Relaxed structures: amorphous SiO2/HfO2 with an oxide layer of 50% La and 50% Tc

Each slab has the added oxide between SiO2 below and HfO2 above. Learned potentials melted, quenched and relaxed it. DFT then relaxed only its middle, for up to 12 steps.

A slab (Hf24La4O116Si24Tc4), relaxed in r2SCAN:
172
Lattice="10.5 0 0 0 10.5 0 0 0 31" pbc="T T F"
O 3.696 0.195 5.26
O 1.957 2.213 5.298
O 0.95 10.071 5.347
O 6.264 9.827 5.46
O 7.103 7.134 5.633
O 8.821 9.131 5.643
Si 2.177 0.62 5.72
O 6.562 4.452 5.728
O 9.173 5.46 5.724
O 1.336 4.87 5.814
O 0.394 7.495 5.975
Si 5.102 0.3 6.116
O 3.919 3.954 6.072
Si 7.304 8.705 6.088
Si 10.387 9.056 6.131
O 5.554 1.892 6.236
Si 2.313 3.588 6.164
Si 7.601 5.665 6.17
Si 0.138 5.901 6.325
Si 5.445 3.518 6.53
O 2.238 0.575 7.328
O 4.855 10.169 7.601
O 2.057 3.175 7.712
O 6.982 8.707 7.702
O 10.259 9.547 7.674
O 7.612 5.646 7.793
O 0.058 5.784 7.939
O 5.776 3.847 8.12
Si 1.889 1.726 8.396
O 4.657 7.613 8.506
Si 5.565 8.991 8.466
O 0.335 1.472 8.792
Si 6.919 4.729 8.924
Si 10.296 10.442 9.002
Si 0.223 6.431 9.4
O 2.758 1.672 9.731
Si 4.718 6.627 9.83
O 1.613 7.249 9.765
O 9.489 7.405 9.768
O 8.908 10.096 9.773
O 6.094 5.806 9.853
O 5.845 9.571 9.944
O 0.979 9.756 9.924
O 7.778 3.857 9.986
O 3.519 5.533 9.982
O 0.704 5.182 10.409
Si 8.904 8.69 10.618
Si 2.133 5.973 10.695
O 4.524 7.677 11.08
Si 2.841 1.146 11.24
O 3.791 10.36 11.239
Si 4.964 9.244 11.262
O 7.646 8.211 11.421
Si 0.993 9.585 11.532
Si 8.028 3.755 11.642
O 1.391 0.652 11.94
O 10.007 8.998 11.879
O 3.293 2.392 12.113
O 9.056 2.622 12.098
O 8.385 5.227 12.185
O 2.372 6.18 12.272
O 2.049 8.71 12.333
O 6.572 3.422 12.416
O 5.57 9.353 12.754
La 8.468 7.091 13.211
Si 2.379 7.442 13.292
O 4.227 4.353 13.548
O 0.307 4.906 13.537
Si 3.428 2.878 13.662
Si 5.656 3.548 13.699
La 10.441 1.883 13.767
O 3.832 7.729 13.981
Si 5.316 8.378 14.02
O 4.876 2.18 14.201
O 6.484 7.354 14.321
O 2.072 2.7 14.435
O 1.244 7.309 14.417
O 0.091 10.369 14.776
O 6.495 4.228 14.994
Tc 0.221 5.154 15.203
O 5.358 9.527 15.283
O 8.296 1.523 15.421
O 9.603 6.455 15.606
O 9.968 3.717 15.742
O 1.725 5.215 16.064
La 0.469 8.79 16.125
O 2.975 9.024 16.342
Tc 6.04 4.819 16.66
O 4.727 5.909 16.701
Tc 4.428 9.76 16.809
Tc 8.121 1.057 17.045
O 3.994 0.809 17.248
O 6.53 0.546 17.297
O 7.388 5.547 17.313
O 9.143 10.207 17.333
O 5.596 3.513 17.65
O 8.554 2.405 18.076
O 5.077 8.771 18.077
La 2.495 5.947 18.202
O 1.565 8.005 18.233
O 0.805 4.87 19.621
O 3.506 4.46 19.881
O 6.883 4.36 19.978
O 3.549 7.103 19.979
O 3.403 9.63 20.034
O 6.965 9.655 20.039
O 10.339 9.784 19.979
O 6.82 1.877 20.064
O 3.424 1.979 20.1
O 10.469 2.227 20.132
O 6.96 7.187 20.07
O 10.309 7.292 20.123
Hf 8.515 3.055 20.203
Hf 1.576 8.57 20.223
Hf 5.2 8.508 20.335
Hf 5.186 3.204 20.398
Hf 1.78 3.258 20.461
Hf 8.665 8.514 20.506
O 8.902 4.684 21.377
Hf 3.396 0.532 21.546
Hf 10.429 0.643 21.533
Hf 0.086 5.839 21.455
Hf 7.007 5.799 21.486
Hf 6.899 0.525 21.582
Hf 3.51 5.836 21.582
O 5.203 4.661 21.804
O 5.162 9.917 21.806
O 1.617 9.985 21.763
O 8.608 1.974 21.936
O 1.787 4.629 21.935
O 1.743 7.223 21.895
O 8.692 9.946 21.91
O 1.682 1.946 22.043
O 5.181 1.958 22.019
O 5.189 7.206 21.981
O 8.652 7.167 22.047
O 3.435 0.804 23.674
O 6.94 0.804 23.674
O 10.438 0.803 23.675
O 3.443 6.054 23.674
O 6.944 6.054 23.671
O 10.44 6.053 23.673
O 3.444 3.331 23.874
O 6.946 3.332 23.871
O 10.443 3.332 23.872
O 3.443 8.583 23.869
O 6.941 8.582 23.866
O 10.443 8.581 23.869
Hf 1.692 2.22 24.16
Hf 5.195 2.221 24.159
Hf 8.693 2.219 24.16
Hf 1.693 7.47 24.156
Hf 5.192 7.47 24.154
Hf 8.692 7.469 24.153
Hf 3.444 4.805 25.261
Hf 6.946 4.809 25.259
Hf 10.443 4.805 25.261
Hf 3.441 10.057 25.259
Hf 6.941 10.054 25.258
Hf 10.441 10.056 25.259
O 1.69 0.851 25.633
O 5.189 0.852 25.631
O 8.691 0.852 25.635
O 1.694 6.101 25.629
O 5.195 6.102 25.628
O 8.692 6.105 25.632
O 1.692 3.659 25.688
O 5.196 3.662 25.685
O 8.694 3.662 25.685
O 1.692 8.91 25.681
O 5.192 8.91 25.682
O 8.69 8.911 25.678

A slab (Hf24La4O116Si24Tc4), relaxed in r2SCAN:
172
Lattice="10.5 0 0 0 10.5 0 0 0 31" pbc="T T F"
O 8.274 3.358 5.175
O 6.327 1.685 5.256
O 5.627 4.313 5.49
O 10.084 5.055 5.584
O 4.597 10.316 5.616
O 1.891 0.118 5.715
Si 6.782 3.162 5.747
O 0.167 2.249 5.89
Si 9.652 3.538 6.031
O 1.067 7.062 6.037
O 9.786 10.264 6.016
O 9.02 7.674 6.057
O 7.184 9.766 6.119
Si 5.993 0.391 6.184
O 3.303 5.57 6.332
O 3.271 8.268 6.256
Si 3.222 9.884 6.337
Si 0.534 0.724 6.419
Si 10.114 6.482 6.395
Si 8.67 9.215 6.547
Si 2.508 6.942 6.749
Si 4.653 4.762 6.756
O 6.888 3.154 7.375
O 4.352 3.371 7.593
O 9.363 3.619 7.614
O 5.704 0.952 7.708
O 5.41 5.811 7.722
O 3.261 10.345 7.889
O 0.81 0.624 8.048
O 9.987 6.098 7.987
Si 5.638 2.513 8.181
O 8.748 9.251 8.169
O 2.224 7.022 8.341
Si 9.175 4.836 8.653
O 6.569 7.898 8.666
Si 2.168 0.381 8.938
O 7.698 5.417 8.917
Si 6.348 6.304 8.922
Si 7.797 8.719 9.343
O 2.574 1.765 9.573
O 5.708 2.723 9.77
Si 2.515 6.551 9.851
O 3.062 5.077 9.985
O 9.875 4.628 10.13
O 2.027 9.803 10.167
O 7.247 9.853 10.333
O 5.702 6.074 10.367
O 8.607 7.732 10.372
O 3.52 7.681 10.48
O 4.652 10.153 10.581
O 1.083 6.645 10.652
Si 3.343 9.214 10.892
La 2.54 3.248 11.154
Si 0.151 5.495 11.288
Si 6.088 10.354 11.321
Si 5.838 2.724 11.408
O 6.591 1.325 11.749
O 6.653 4.083 11.82
Si 6.058 5.594 11.852
Si 8.489 7.363 11.924
O 4.451 2.684 12.182
O 9.678 6.352 12.325
O 0.869 4.539 12.359
O 7.141 6.674 12.424
O 3.235 9.238 12.531
O 5.908 9.474 12.704
O 4.758 5.745 12.785
O 8.735 8.742 12.824
O 2.029 1.48 13.251
Si 4.527 9.2 13.51
Si 4.361 6.228 14.283
O 4.585 7.862 14.373
O 4.296 0.045 14.495
La 0.462 5.468 14.639
O 2.831 5.813 14.62
Tc 9.08 8.934 14.595
Tc 2.939 1.246 14.653
O 10.428 7.951 14.941
O 9.446 0.038 14.964
O 9.072 4.358 15.06
O 3.462 2.762 15.256
O 5.12 5.465 15.483
O 7.764 8.43 15.49
O 1.892 0.586 15.756
Hf 3.555 4.757 16.537
Si 8.691 4.002 16.57
O 1.544 4.821 16.66
O 9.545 2.594 17.021
O 7.157 3.862 17.027
O 9.484 5.021 17.561
O 2.256 8.418 17.571
O 1.796 2.428 17.791
O 4.356 3.295 17.819
O 9.931 7.554 17.918
O 3.838 6.018 18
O 8.265 9.666 18.098
Hf 0.526 3.882 18.177
O 7.24 6.976 18.155
O 0.483 10.409 18.177
O 3.313 0.288 18.461
Hf 9.066 1.233 18.528
Hf 6.184 3.25 18.648
Tc 8.503 8.035 18.622
Tc 1.981 9.681 18.621
O 7.224 1.601 18.733
Hf 3.069 2.334 19.246
Hf 5.211 6.531 19.248
O 9.784 2.891 19.518
O 5.441 8.403 19.566
O 6.271 4.845 19.883
O 1.79 3.792 19.953
O 4.953 2.388 20.223
O 1.902 9.043 20.247
O 8.694 8.02 20.341
O 9.487 0.603 20.399
O 1.944 1.2 20.563
Hf 0.329 2.275 21.144
O 4.391 6.249 21.062
O 10.481 6.124 21.47
La 5.454 9.01 21.684
O 6.98 0.649 21.91
La 2.037 5.373 21.879
Hf 5.765 5.001 22.027
O 3.919 0.602 22.131
Hf 5.438 1.904 22.14
Hf 2.105 10.225 22.136
O 7.193 6.288 22.199
Hf 8.912 10.335 22.177
Hf 9.035 7.04 22.314
O 0.261 0.808 22.538
O 6.865 3.398 22.528
O 0.471 3.598 22.545
O 4.061 3.679 22.552
O 3.358 8.668 22.6
O 10.383 8.745 22.566
O 7.648 8.757 22.62
O 1.984 4.926 24.233
O 5.485 4.93 24.234
O 8.976 4.93 24.235
O 1.984 10.175 24.228
O 5.485 10.178 24.23
O 8.975 10.179 24.229
O 1.987 2.399 24.424
O 5.489 2.401 24.429
O 8.986 2.403 24.427
O 1.986 7.649 24.426
O 5.486 7.651 24.43
O 8.985 7.652 24.427
Hf 0.237 3.514 24.715
Hf 3.737 3.515 24.715
Hf 7.236 3.519 24.718
Hf 0.237 8.763 24.711
Hf 3.738 8.764 24.712
Hf 7.236 8.768 24.715
Hf 1.987 0.927 25.811
Hf 5.487 0.928 25.815
Hf 8.985 0.929 25.813
Hf 1.986 6.178 25.816
Hf 5.487 6.179 25.819
Hf 8.985 6.18 25.818
O 0.238 2.075 26.24
O 3.736 2.074 26.241
O 7.238 2.076 26.241
O 0.235 4.884 26.186
O 3.736 4.884 26.188
O 7.234 4.886 26.197
O 0.237 7.326 26.241
O 3.736 7.326 26.243
O 7.238 7.327 26.244
O 0.234 10.133 26.181
O 3.736 10.133 26.183
O 7.235 10.135 26.191

A slab (Hf24La4O116Si24Tc4), relaxed in r2SCAN:
172
Lattice="10.5 0 0 0 10.5 0 0 0 31" pbc="T T F"
O 10.432 10.447 5.063
O 2.629 0.649 5.164
O 0.204 5.222 5.161
O 7.85 9.579 5.186
O 0.784 2.546 5.341
O 2.8 4.302 5.281
O 5.471 4.987 5.393
O 8.093 5.905 5.352
O 6.049 7.687 5.545
O 9.876 7.841 5.514
Si 1.084 0.961 5.645
O 5.212 10.276 5.56
Si 1.238 4.073 5.742
Si 9.383 9.387 5.756
O 4.524 2.376 5.876
Si 6.55 6.152 5.859
Si 9.622 6.257 5.862
Si 6.425 9.243 5.944
Si 4.026 0.804 6.032
Si 4.257 4.004 5.976
O 1.032 0.646 7.232
O 1.184 4.244 7.354
O 9.28 9.691 7.361
O 4.113 4.438 7.533
O 6.723 6.075 7.454
O 9.85 6.064 7.48
O 6.734 9.429 7.546
O 3.598 0.367 7.566
Si 8.024 10.09 8.31
Si 2.177 0.593 8.354
O 7.815 1.216 8.4
Si 0.467 5.274 8.374
O 2.539 8.631 8.381
O 4.868 7.481 8.537
O 2.23 2.204 8.7
O 5.628 2.714 8.68
Si 6.097 6.484 8.866
Si 4.66 3.994 8.978
O 1.355 6.44 8.994
Si 3.923 8.511 9.281
Si 6.918 2.074 9.467
O 5.543 5.181 9.617
Si 1.686 7.856 9.586
O 0.573 4.201 9.663
O 1.883 0.036 9.829
O 8.202 9.484 9.777
O 4.664 9.804 9.823
Si 1.887 3.203 9.899
O 7.121 7.179 9.863
O 3.414 3.91 10.056
O 7.695 3.253 10.241
O 0.459 8.558 10.323
O 6.371 1.07 10.613
O 3.061 7.813 10.559
Si 7.599 8.397 10.795
Si 0.767 10.077 10.951
O 10.052 0.582 11.077
Si 5.444 10.382 11.143
O 1.784 2.51 11.342
O 6.358 9.091 11.617
Si 7.424 3.728 11.817
O 8.66 7.808 11.845
O 7.872 5.307 11.9
O 5.857 3.537 12.18
O 4.43 0.337 12.287
O 1.478 9.932 12.399
La 3.805 2.833 12.636
Si 8.788 6.393 12.634
O 8.464 2.914 12.734
O 10.369 5.966 12.703
La 10.436 2.02 12.76
La 3.187 8.716 13.186
O 1.58 4.011 13.56
Si 1.04 5.514 13.754
O 2.264 6.569 13.912
O 8.289 6.658 14.158
O 2.889 1.534 14.645
O 0.486 0.512 14.938
O 7.027 3.592 15.025
O 4.334 4.206 15.005
O 0.346 5.574 15.315
O 3.785 9.099 15.281
Tc 1.695 1.294 15.856
Hf 9.205 6.619 15.857
Tc 5.669 3.609 16.012
O 1.269 2.89 16.254
O 9.809 8.374 16.324
La 2.554 5.405 16.39
O 5.328 1.961 16.503
O 9.038 3.329 16.862
O 2.668 0.441 17.129
O 5.493 7.552 17.189
Hf 4.034 8.866 17.159
O 5.999 4.616 17.311
O 7.925 6.367 17.296
O 10.459 0.816 17.427
O 2.587 7.501 17.513
O 8.113 0.685 17.698
O 3.662 3.571 17.766
Hf 9.552 9.526 17.912
Tc 9.266 2.201 18.072
Si 6.844 7.312 18.062
O 5.131 10.319 18.133
O 7.594 8.767 18.245
Hf 4.081 1.613 18.312
O 1.579 5.255 18.558
O 0.152 2.746 19.002
O 0.476 8.726 19.058
Hf 7.01 0.157 19.365
O 5.723 1.89 19.42
O 8.118 2.516 19.369
Hf 1.754 7.123 19.404
O 6.439 6.683 19.495
Hf 2.961 4.183 19.596
O 2.665 2.097 19.663
O 3.359 8.985 19.67
O 3.576 6.114 19.914
O 8.964 10.002 19.986
O 10.184 6.596 20.157
O 5.955 9.167 20.326
O 4.728 3.995 20.777
Hf 0.809 2.328 20.948
Hf 5.351 5.937 20.925
Hf 10.09 8.583 21.026
Hf 6.391 2.856 21.056
Tc 4.397 9.268 21.067
O 7.208 4.675 21.154
O 9.69 3.55 21.262
O 1.911 3.974 21.348
O 4.122 0.42 21.401
O 7.119 0.96 21.385
O 1.563 7.771 21.35
O 1.191 0.504 21.547
Hf 9.195 5.446 21.453
O 4.306 7.649 21.779
O 8.502 7.557 21.856
O 0.314 5.791 22.914
O 5.699 9.42 22.875
O 5.764 6.039 22.973
O 0.337 9.135 23.015
O 0.573 2.375 23.124
O 2.997 9.378 23.11
O 5.809 2.413 23.167
O 3.075 5.916 23.169
O 3.014 2.26 23.256
Hf 7.001 0.573 23.403
Hf 2.174 4.124 23.397
Hf 1.968 7.579 23.416
Hf 1.886 0.575 23.48
O 8.269 5.617 23.459
Hf 7.21 7.443 23.587
O 8.245 9.469 23.63
O 8.32 1.985 24.055
Hf 7.121 3.922 24.545
Hf 4.484 9.351 24.524
Hf 9.848 5.802 24.643
Hf 4.604 6.052 24.678
Hf 9.906 9.144 24.681
Hf 4.536 2.165 24.777
Hf 10.081 2.465 24.776
O 3.76 4.129 24.848
O 0.845 4.128 24.923
O 5.779 0.388 24.973
O 0.654 7.555 24.985
O 3.341 7.669 25.014
O 5.833 7.881 24.961
O 0.253 0.539 25.129
O 3.23 0.512 25.086
O 8.714 7.495 25.104
O 8.932 4.075 25.485
O 6.292 5.408 25.465
O 6.062 2.855 25.785

A slab (Hf24La4O116Si24Tc4), relaxed in r2SCAN:
172
Lattice="10.5 0 0 0 10.5 0 0 0 31" pbc="T T F"
O 8.019 7.15 5.237
O 6.321 9.27 5.342
O 5.318 6.712 5.488
O 4.869 4.063 5.629
O 8.17 0.663 5.692
Si 6.573 7.713 5.814
O 5.598 1.404 5.864
O 0.346 6.641 5.884
O 3.066 2.214 6.042
Si 6.651 0.181 6.129
O 2.818 5.676 6.135
Si 4.449 5.534 6.229
O 0.367 1.914 6.28
Si 9.285 6.987 6.275
Si 4.62 2.615 6.361
O 8.524 3.012 6.461
Si 9.27 1.555 6.557
O 1.88 10.378 6.607
Si 1.857 1.486 6.839
Si 1.638 6.504 6.886
O 9.398 8.479 6.927
O 8.886 5.684 7.157
O 2.342 7.92 7.205
O 6.735 7.722 7.434
Si 8.494 4.187 7.574
O 6.513 10.289 7.727
O 4.791 5.529 7.824
Si 1.972 9.331 7.84
O 9.37 0.597 7.88
O 4.869 2.918 7.963
Si 9.541 9.507 8.183
O 7.057 4.287 8.274
O 2.27 1.735 8.427
O 1.124 5.967 8.352
Si 6.81 8.898 8.544
O 9.59 3.572 8.602
Si 5.484 4.293 8.619
O 0.569 9.319 8.677
O 3.149 9.835 8.832
O 8.316 9.035 9.174
O 5.576 8.677 9.555
O 2.854 5.046 9.866
Si 2.017 1.819 10.011
Si 1.403 5.738 9.951
Si 4.209 9.45 10.023
O 0.526 2.344 10.181
Si 9.963 3.512 10.166
O 5.291 4.232 10.225
O 0.116 4.935 10.507
O 3.115 2.729 10.742
O 4.739 0.283 10.774
O 1.931 0.499 10.928
Si 3.767 4.208 10.896
O 3.425 8.466 11.017
O 1.569 6.764 11.18
O 8.875 3.034 11.317
Si 2.173 8.033 11.944
O 0.847 8.982 11.98
Si 1.075 0.048 12.231
Si 5.191 0.591 12.319
O 3.905 4.635 12.401
O 6.78 0.741 12.547
O 10.138 0.75 12.454
Si 9.672 2.323 12.698
La 6.583 3.306 12.674
O 4.668 2.051 12.794
O 0.481 3.175 12.88
O 6.363 5.882 13.241
O 4.648 9.88 13.247
O 2.106 0.218 13.514
O 2.728 8.146 13.49
O 8.503 2.307 13.793
La 2.544 3.21 13.77
O 7.54 8.245 14.122
Si 3.26 9.616 14.062
Tc 7.116 6.635 14.583
La 7.554 0.168 14.778
O 8.491 5.725 14.873
O 6.625 3.671 15.09
O 1.748 4.622 15.328
O 1.031 1.954 15.533
O 5.639 1.167 15.622
O 4.052 3.115 15.625
O 3.579 9.85 15.591
O 6.029 6.71 15.967
O 9.52 0.171 16.297
Tc 5.633 2.967 16.329
O 8.899 7.536 16.605
Tc 0.463 1.009 16.821
Si 1.942 5.115 16.812
O 3.049 6.263 16.945
O 6.64 9.643 16.913
Hf 4.72 0.002 17.209
O 0.314 5.594 17.245
O 1.664 10.45 17.286
O 5.385 4.383 17.412
O 0.91 8.1 17.478
O 6.838 2.229 17.562
Hf 4.745 6.939 17.701
Tc 10.03 7.249 17.826
O 4.174 1.887 17.939
O 4.178 8.74 17.936
O 2.078 4.073 18.067
O 0.205 2.062 18.205
Hf 10.33 4.105 18.836
Hf 7.303 9.248 18.764
Hf 4.186 3.712 19.062
O 6.312 7.494 19.061
O 9.204 8.284 19.089
O 5.846 0.101 19.287
O 8.564 0.33 19.346
O 8.607 3.362 19.293
O 9.537 5.991 19.285
O 4.497 5.793 19.381
Hf 7.254 2.027 19.586
O 1.972 9.981 20.013
O 5.716 3.121 20.074
O 1.818 6.969 20.103
O 0.601 3.88 20.526
La 1.854 1.659 20.645
O 3.092 3.722 20.684
Hf 5.38 6.87 20.905
Hf 9.017 7.138 21.03
O 7.529 8.892 20.963
O 4.384 8.634 21.101
Hf 1.951 8.562 21.205
Hf 1.924 5.294 21.264
Hf 9.022 10.346 21.297
Hf 5.371 10.364 21.307
O 10.321 8.749 21.406
O 7.197 1.03 21.554
O 3.846 0.962 21.711
O 7.215 6.382 21.652
O 10.487 1.105 21.753
O 0.097 6.199 21.832
O 3.66 6.265 21.834
O 1.924 4.939 23.396
O 5.42 4.941 23.399
O 8.929 4.943 23.398
O 1.919 10.19 23.391
O 5.429 10.191 23.392
O 8.924 10.193 23.391
O 1.928 2.219 23.579
O 5.423 2.219 23.584
O 8.925 2.218 23.584
O 1.925 7.465 23.589
O 5.424 7.467 23.586
O 8.923 7.467 23.587
Hf 0.176 1.099 23.871
Hf 3.674 1.101 23.87
Hf 7.174 1.102 23.872
Hf 0.174 6.349 23.881
Hf 3.674 6.348 23.881
Hf 7.173 6.351 23.878
Hf 1.927 3.683 24.977
Hf 5.423 3.684 24.979
Hf 8.927 3.684 24.977
Hf 1.924 8.934 24.976
Hf 5.425 8.936 24.975
Hf 8.924 8.938 24.976
O 7.175 4.977 25.349
O 0.173 10.228 25.346
O 3.672 10.225 25.338
O 7.176 10.23 25.347
O 0.178 2.534 25.398
O 3.674 2.531 25.404
O 7.174 2.537 25.4
O 0.179 4.977 25.355
O 3.67 4.974 25.355
O 0.172 7.787 25.404
O 3.676 7.785 25.407
O 7.173 7.788 25.404

A slab (Hf24La4O116Si24Tc4), relaxed in r2SCAN:
172
Lattice="10.5 0 0 0 10.5 0 0 0 31" pbc="T T F"
O 5.676 0.878 5.147
O 5.989 3.707 5.279
O 4.788 8.552 5.363
O 7.83 5.786 5.554
O 5.156 6.067 5.909
Si 5.959 2.256 6.029
O -0.001 6.681 6.002
O 2.629 6.923 6.041
Si 5.198 10.013 5.966
Si 6.423 5.077 6.055
Si 4.192 7.309 6.269
O 2.158 2.069 6.423
O 1.403 4.589 6.418
Si 8.938 6.659 6.409
O 8.448 8.192 6.402
O 8.978 0.225 6.637
O 3.774 10.405 6.635
O 7.445 2.252 6.652
Si 1.363 6.176 6.742
O 10.113 2.678 6.945
O 6.44 9.789 6.987
O 4.737 2.256 7.129
Si 1.163 3.161 7.105
Si 3.377 1.341 7.219
Si 8.837 1.728 7.249
Si 8.029 9.513 7.195
O 6.666 4.734 7.649
O 8.926 6.031 7.92
O 4.245 7.67 7.866
O 1.363 6.406 8.369
O 6.693 7.176 8.49
Si 7.486 5.762 8.603
O 2.813 1.052 8.716
O 1.645 3.34 8.66
O 8.263 9.516 8.805
O 8.643 1.626 8.857
Si 5.213 7.354 9.107
Si 2.271 2.227 9.656
Si 8.247 0.338 9.799
O 4.843 5.977 9.895
Si 1.204 6.265 9.975
O 7.648 5.489 10.175
O 5.225 8.521 10.207
O 3.517 2.813 10.456
O 0.001 5.292 10.488
O 6.849 0.471 10.603
O 1.156 1.617 10.61
O 0.959 7.78 10.574
O 2.474 5.635 10.745
O 9.415 0.347 10.957
O 9.462 2.99 11.26
Si 3.984 5.775 11.269
O 9.004 7.636 11.326
Si 10.298 1.613 11.452
Si 7.972 6.394 11.498
Si 9.971 4.444 11.783
Si 5.387 8.156 11.79
Si 10.485 8.014 11.851
Si 4.035 2.885 11.982
Si 6.246 0.539 12.14
O 4.461 4.467 12.114
O 6.658 7.146 12.059
O 5.214 1.807 12.225
O 4.143 7.151 12.16
O 8.719 5.282 12.43
O 5.468 9.607 12.483
O 0.65 4.137 12.858
O 0.525 6.777 12.924
O 0.063 9.211 12.875
O 0.277 1.596 13.033
O 2.796 2.547 12.953
O 7.425 0.665 13.204
Si 1.318 2.823 13.577
La 9.12 10.399 14.395
Tc 1.002 7.372 14.583
O 2.438 8.24 14.63
O 7.476 8.067 14.968
O 1.514 2.982 15.139
O 1.035 0.195 15.163
O 9.136 2.12 15.347
O 8.845 5.681 15.414
O 1.274 5.961 15.479
O 10.291 8.223 15.45
O 3.693 0.588 16.006
Tc 7.813 6.821 16.095
Tc 2.088 0.278 16.488
O 6.362 6.01 16.621
O 3.676 6.094 16.968
O 8.838 0.375 17.055
Tc 9.023 2.218 17.094
La 2.14 4.1 17.055
O 4.476 3.464 17.231
O 7.497 2.995 17.323
O 10.242 3.428 17.258
O 1.968 9.223 17.304
O 8.537 7.513 17.475
O 1.6 1.486 17.57
Hf 3.448 7.798 17.911
La 5.342 1.4 17.97
O 4.923 9.162 17.997
Hf 5.097 5.095 18.15
O 9.209 1.968 19.085
La 8.553 9.388 19.143
O 2.073 7.096 19.196
O 4.684 6.886 19.291
O 3.425 4.629 19.371
O 6.76 5.161 19.402
O 3.618 1.67 19.486
O 6.509 0.036 19.597
O 0.094 10.307 19.588
O 6.474 2.622 19.705
O 10.053 4.664 19.658
Hf 8.278 3.74 19.89
O 3.192 9.304 19.976
O 9.942 7.629 20.103
Hf 5.316 8.877 20.056
Hf 1.179 8.697 20.218
O 7.065 7.896 20.294
Hf 3.288 3.374 20.924
Hf 3.215 6.415 21.04
Hf 3.192 0.556 21.137
Hf 10.175 1.178 21.075
O 1.653 2.112 21.147
Hf 10.381 5.962 21.087
Hf 6.636 1.317 21.221
Hf 6.455 6.22 21.151
O 8.49 2.488 21.456
O 1.752 4.85 21.55
O 8.361 5.236 21.542
O 8.523 10.417 21.475
O 4.752 4.925 21.586
O 4.84 7.515 21.617
O 5.056 10.196 21.627
O 4.707 2.17 21.673
O 1.515 7.374 21.666
O 1.373 10.147 21.691
O 3.197 0.863 23.27
O 6.697 0.866 23.271
O 10.19 0.868 23.271
O 3.198 6.113 23.269
O 6.696 6.116 23.269
O 10.189 6.117 23.27
O 3.202 3.587 23.461
O 6.702 3.589 23.467
O 10.201 3.591 23.467
O 3.203 8.837 23.463
O 6.703 8.84 23.467
O 10.2 8.841 23.467
Hf 1.452 4.703 23.753
Hf 4.952 4.704 23.754
Hf 8.45 4.707 23.756
Hf 1.452 9.953 23.754
Hf 4.953 9.954 23.755
Hf 8.451 9.957 23.758
Hf 3.202 2.118 24.854
Hf 6.702 2.119 24.857
Hf 10.201 2.121 24.856
Hf 3.202 7.367 24.852
Hf 6.702 7.367 24.855
Hf 10.201 7.37 24.855
O 1.448 0.824 25.224
O 4.952 0.824 25.226
O 8.447 0.827 25.231
O 1.448 6.074 25.222
O 4.951 6.073 25.225
O 8.447 6.077 25.229
O 1.454 3.265 25.28
O 4.95 3.266 25.281
O 8.453 3.269 25.282
O 1.454 8.515 25.279
O 4.951 8.515 25.281
O 8.453 8.518 25.283
